Relaxed structures from a DFT study of the reaction Br* + H* → HBr(g) (recombinative desorption) at the two atoms of one dimer (Ge-Br and Ge-H) on otherwise clean Ge(001)-2×1

They can include metastable forms and reference structures, such as a clean host or a free molecule. Learned potentials proposed many of the starting structures, and made any amorphous part.

A slab (BrGe112H33), relaxed in r2SCAN+rVV10 with the first 64 atoms held:
146
Lattice="16.001 0 0 0 16.001 0 0 0 25" pbc="T T F"
H 2 0.829 6
H 6 0.829 6
H 10.001 0.829 6
H 14.001 0.829 6
H 2 3.171 6
H 6 3.171 6
H 10.001 3.171 6
H 14.001 3.171 6
H 2 4.829 6
H 6 4.829 6
H 10.001 4.829 6
H 14.001 4.829 6
H 2 7.171 6
H 6 7.171 6
H 10.001 7.171 6
H 14.001 7.171 6
H 2 8.83 6
H 6 8.83 6
H 10.001 8.83 6
H 14.001 8.83 6
H 2 11.172 6
H 6 11.172 6
H 10.001 11.172 6
H 14.001 11.172 6
H 2 12.83 6
H 6 12.83 6
H 10.001 12.83 6
H 14.001 12.83 6
H 2 15.172 6
H 6 15.172 6
H 10.001 15.172 6
H 14.001 15.172 6
Ge 2 2 7
Ge 6 2 7
Ge 10.001 2 7
Ge 14.001 2 7
Ge 2 6 7
Ge 6 6 7
Ge 10.001 6 7
Ge 14.001 6 7
Ge 2 10.001 7
Ge 6 10.001 7
Ge 10.001 10.001 7
Ge 14.001 10.001 7
Ge 2 14.001 7
Ge 6 14.001 7
Ge 10.001 14.001 7
Ge 14.001 14.001 7
Ge 0 2 8.414
Ge 4 2 8.414
Ge 8.001 2 8.414
Ge 12.001 2 8.414
Ge 0 6 8.414
Ge 4 6 8.414
Ge 8.001 6 8.414
Ge 12.001 6 8.414
Ge 0 10.001 8.414
Ge 4 10.001 8.414
Ge 8.001 10.001 8.414
Ge 12.001 10.001 8.414
Ge 0 14.001 8.414
Ge 4 14.001 8.414
Ge 8.001 14.001 8.414
Ge 12.001 14.001 8.414
Ge 4.014 0 9.827
Ge 7.938 0 9.826
Ge 12.011 0 9.828
Ge 15.936 0 9.823
Ge 4.057 3.998 9.821
Ge 7.987 3.998 9.821
Ge 12.061 3.999 9.824
Ge 15.984 4.001 9.825
Ge 4.011 8 9.825
Ge 7.952 8.001 9.821
Ge 12.024 8 9.821
Ge 15.937 8.001 9.825
Ge 4.057 12.002 9.821
Ge 7.988 12.004 9.821
Ge 12.062 12.002 9.824
Ge 15.984 12.001 9.825
Ge 1.967 0.001 11.144
Ge 2.029 4.002 11.144
Ge 10.026 4.004 11.143
Ge 1.967 8.001 11.148
Ge 9.983 8.001 11.142
Ge 2.03 12.002 11.145
Ge 10.028 12.001 11.143
Ge 9.965 0.001 11.156
Ge 5.973 0 11.334
Ge 13.971 0 11.331
Ge 6.027 3.99 11.319
Ge 14.028 4.005 11.332
Ge 5.981 7.999 11.316
Ge 13.974 8 11.338
Ge 6.027 12.009 11.319
Ge 14.029 11.995 11.333
Ge 2 2.001 12.532
Ge 10.007 2.007 12.541
Ge 2 5.999 12.537
Ge 10.046 5.998 12.516
Ge 2.003 10.003 12.535
Ge 10.047 10.005 12.514
Ge 2.001 14.002 12.535
Ge 10.008 13.996 12.545
Ge 5.999 2.001 12.796
Ge 14.005 2.001 12.79
Ge 5.979 5.995 12.767
Ge 13.989 5.997 12.801
Ge 5.978 10.003 12.767
Ge 13.991 10.003 12.803
Ge 6 13.998 12.795
Ge 14.006 13.999 12.789
Ge 0.09 1.87 14.129
Ge 8.088 1.856 14.137
Ge 3.91 2.128 14.129
Ge 11.923 2.131 14.135
Ge 3.911 5.864 14.132
Ge 11.892 5.905 14.126
Ge 8.092 6.001 14.056
Ge 0.083 6.128 14.127
Ge 0.086 9.868 14.127
Ge 8.092 9.999 14.053
Ge 3.911 10.129 14.134
Ge 11.892 10.098 14.126
Ge 3.913 13.867 14.132
Ge 11.926 13.871 14.139
Ge 0.089 14.126 14.13
Ge 8.087 14.143 14.139
Ge 11.021 0 14.917
Ge 9.054 3.943 14.944
Ge 0.986 4 14.918
Ge 3.019 7.996 14.919
Ge 0.987 11.995 14.917
Ge 9.054 12.056 14.943
Ge 3.012 15.997 14.915
Ge 8.858 8.001 15.268
Ge 11.362 8.002 15.297
Ge 3.38 3.996 15.749
Ge 11.436 4.018 15.747
Ge 0.626 7.997 15.741
Ge 3.38 12 15.75
Ge 11.435 11.983 15.748
Ge 0.622 15.998 15.742
Ge 8.631 0 15.75
H 11.758 8.003 16.783
Br 7.968 8.009 17.439

A slab (Ge112H32), relaxed in r2SCAN+rVV10 with the first 64 atoms held:
144
Lattice="16.001 0 0 0 16.001 0 0 0 25" pbc="T T F"
H 2 0.829 6
H 6 0.829 6
H 10.001 0.829 6
H 14.001 0.829 6
H 2 3.171 6
H 6 3.171 6
H 10.001 3.171 6
H 14.001 3.171 6
H 2 4.829 6
H 6 4.829 6
H 10.001 4.829 6
H 14.001 4.829 6
H 2 7.171 6
H 6 7.171 6
H 10.001 7.171 6
H 14.001 7.171 6
H 2 8.83 6
H 6 8.83 6
H 10.001 8.83 6
H 14.001 8.83 6
H 2 11.172 6
H 6 11.172 6
H 10.001 11.172 6
H 14.001 11.172 6
H 2 12.83 6
H 6 12.83 6
H 10.001 12.83 6
H 14.001 12.83 6
H 2 15.172 6
H 6 15.172 6
H 10.001 15.172 6
H 14.001 15.172 6
Ge 2 2 7
Ge 6 2 7
Ge 10.001 2 7
Ge 14.001 2 7
Ge 2 6 7
Ge 6 6 7
Ge 10.001 6 7
Ge 14.001 6 7
Ge 2 10.001 7
Ge 6 10.001 7
Ge 10.001 10.001 7
Ge 14.001 10.001 7
Ge 2 14.001 7
Ge 6 14.001 7
Ge 10.001 14.001 7
Ge 14.001 14.001 7
Ge 0 2 8.414
Ge 4 2 8.414
Ge 8.001 2 8.414
Ge 12.001 2 8.414
Ge 0 6 8.414
Ge 4 6 8.414
Ge 8.001 6 8.414
Ge 12.001 6 8.414
Ge 0 10.001 8.414
Ge 4 10.001 8.414
Ge 8.001 10.001 8.414
Ge 12.001 10.001 8.414
Ge 0 14.001 8.414
Ge 4 14.001 8.414
Ge 8.001 14.001 8.414
Ge 12.001 14.001 8.414
Ge 4.016 0 9.828
Ge 7.941 0 9.825
Ge 12.015 0 9.826
Ge 15.939 0 9.822
Ge 4.056 3.999 9.821
Ge 7.985 3.997 9.818
Ge 12.058 4.001 9.827
Ge 15.977 4.002 9.827
Ge 4.011 8 9.825
Ge 7.958 8.001 9.821
Ge 12.026 8 9.823
Ge 15.934 8.001 9.825
Ge 4.056 12.002 9.821
Ge 7.986 12.004 9.819
Ge 12.058 12 9.827
Ge 15.978 12 9.827
Ge 1.968 0 11.144
Ge 2.027 4.001 11.141
Ge 10.019 4.001 11.145
Ge 1.966 8.001 11.148
Ge 9.985 8.001 11.149
Ge 2.027 12.003 11.142
Ge 10.02 12.003 11.146
Ge 9.969 0 11.15
Ge 5.977 -0.001 11.334
Ge 13.975 0 11.329
Ge 6.028 3.988 11.318
Ge 14.023 4.013 11.341
Ge 5.986 7.999 11.312
Ge 13.977 8.001 11.342
Ge 6.028 12.011 11.318
Ge 14.023 11.987 11.341
Ge 2.002 2.002 12.531
Ge 10.012 2.001 12.536
Ge 2 5.997 12.535
Ge 10.076 5.997 12.529
Ge 2.001 10.005 12.532
Ge 10.074 10.004 12.529
Ge 2.002 14.001 12.534
Ge 10.012 14.002 12.54
Ge 6.004 2.001 12.798
Ge 14.008 2.001 12.787
Ge 5.979 5.998 12.763
Ge 13.974 6.005 12.817
Ge 5.978 10 12.764
Ge 13.974 9.995 12.819
Ge 6.004 13.998 12.796
Ge 14.008 13.999 12.786
Ge 0.091 1.872 14.127
Ge 8.097 1.853 14.134
Ge 3.912 2.13 14.128
Ge 11.929 2.132 14.132
Ge 3.913 5.865 14.133
Ge 8.075 5.985 14.1
Ge 0.081 6.131 14.124
Ge 0.084 9.868 14.123
Ge 8.073 10.013 14.101
Ge 3.91 10.132 14.131
Ge 3.916 13.869 14.13
Ge 11.931 13.869 14.135
Ge 0.09 14.126 14.129
Ge 8.095 14.146 14.135
Ge 11.891 5.996 14.179
Ge 11.89 10.007 14.178
Ge 11.031 0 14.915
Ge 9.099 3.934 14.927
Ge 0.982 4.005 14.918
Ge 3.016 7.998 14.913
Ge 9.189 7.999 14.924
Ge 0.985 11.994 14.917
Ge 9.097 12.064 14.927
Ge 3.014 15.999 14.912
Ge 0.625 -0.001 15.74
Ge 8.64 -0.001 15.749
Ge 3.378 3.995 15.748
Ge 11.464 4.034 15.725
Ge 0.63 7.999 15.735
Ge 11.532 8.001 15.685
Ge 3.38 12.002 15.748
Ge 11.461 11.967 15.726
